Relaxed structures: In0.5625Al0.4375P/AlAs0.5P0.5 on GaAs(110)

Each layer is strained to the substrate's lattice, and an alloy is one quasirandom cell.

A superlattice of the two layers (Al46As16In18P48), relaxed in r2SCAN:
128
Lattice="7.9917 0 0 0 11.302 0 0 0 31.774" pbc="T T T"
P 2.108 4.214 0.945
P 5.98 9.748 0.943
P 2.012 9.788 0.924
P 5.877 4.133 1.044
Al 4.013 5.611 1.002
In 7.968 5.591 0.993
In 4.016 11.3 1.018
In 7.971 11.281 1.013
P 7.893 1.484 3.041
In 2.064 8.415 3.039
In 2.056 2.822 3.077
Al 5.945 2.809 3.055
P 3.997 6.786 3.078
P 0.004 6.996 3.077
In 5.934 8.41 3.091
P 4.109 1.336 3.161
P 2.103 9.962 5.047
Al 4.027 0.011 5.122
In 7.953 0.025 5.109
P 5.892 4.09 5.073
Al 4.031 5.548 5.117
In 7.954 5.554 5.121
P 2.096 4.211 5.201
P 5.88 9.847 5.201
P 3.996 1.45 7.014
P 0 1.591 7.103
Al 2.045 2.814 7.092
Al 5.948 2.807 7.081
P 4.115 6.901 7.096
P 7.889 7.101 7.1
In 2.058 8.413 7.054
Al 5.947 8.412 7.092
P 2.105 4.189 9.013
P 5.977 9.746 9.03
In 4.027 0.019 9.111
In 7.951 0.017 9.092
P 5.878 4.076 9.111
Al 4.028 5.551 9.084
In 7.954 5.558 9.107
P 2.003 9.859 9.111
P 7.89 1.493 11.145
Al 5.947 2.81 11.145
P 3.999 6.77 11.14
In 2.054 2.826 11.164
P 0.006 6.97 11.198
In 2.061 8.403 11.157
In 5.94 8.4 11.179
P 4.113 1.346 11.27
P 2.103 9.97 13.14
Al 4.031 0.014 13.233
In 7.956 0.024 13.198
P 5.893 4.087 13.155
Al 4.031 5.552 13.195
P 2.096 4.196 13.302
In 7.953 5.559 13.274
P 5.888 9.85 13.279
Al 5.962 2.788 15.144
P 4.113 6.98 15.122
P 4.003 1.401 15.185
Al 2.031 2.784 15.187
In 2.042 8.456 15.158
Al 5.956 8.482 15.21
P 7.984 1.511 15.255
P 7.884 7.109 15.272
Al 7.925 0.034 17.111
As 2.006 4.298 17.122
As 5.983 4.26 17.13
Al 4.014 5.719 17.132
P 5.977 9.923 17.127
Al 4.054 0.059 17.15
Al 7.971 5.717 17.172
As 2.004 10.007 17.245
P 4.016 1.448 19.085
As 7.971 1.446 19.106
Al 2.042 2.815 19.076
Al 5.948 2.859 19.142
P 4.01 7.139 19.068
P 7.975 7.136 19.085
Al 1.997 8.47 19.147
Al 5.992 8.517 19.072
As 2.012 4.322 21.005
P 5.976 4.326 21.017
Al 4.041 5.743 21.017
Al 7.943 5.694 20.976
P 2.014 9.911 21.037
P 5.977 9.914 21.009
Al 7.99 11.236 21.026
Al 3.997 11.286 20.969
As 4.01 1.444 22.947
Al 5.989 2.91 22.933
Al 2.048 8.509 22.949
As 7.975 1.445 22.957
Al 2 2.863 22.969
P 4.011 7.136 22.967
As 7.978 7.142 22.956
Al 5.945 8.551 22.971
As 2.012 4.312 24.943
Al 3.999 5.775 24.938
P 5.977 9.919 24.932
Al 7.94 11.29 24.923
Al 4.045 0.033 24.955
As 5.979 4.309 24.956
Al 7.989 5.731 24.961
As 2.012 9.925 24.951
P 4.013 1.435 26.873
As 7.976 1.432 26.891
Al 2.047 2.805 26.88
Al 5.946 2.854 26.946
P 4.011 7.146 26.9
P 7.976 7.15 26.861
Al 2 8.471 26.931
Al 5.99 8.517 26.872
Al 7.944 5.684 28.728
As 2.011 4.329 28.796
P 5.977 4.324 28.832
Al 4.04 5.732 28.83
P 2.019 9.902 28.836
P 5.974 9.907 28.818
Al 0 11.236 28.828
Al 3.997 11.276 28.75
As 4.005 1.494 30.662
As 7.984 1.521 30.694
As 7.984 7.147 30.671
Al 2.065 8.474 30.75
Al 5.932 8.481 30.742
Al 2.015 2.894 30.772
Al 5.977 2.927 30.769
P 4.01 7.058 30.825
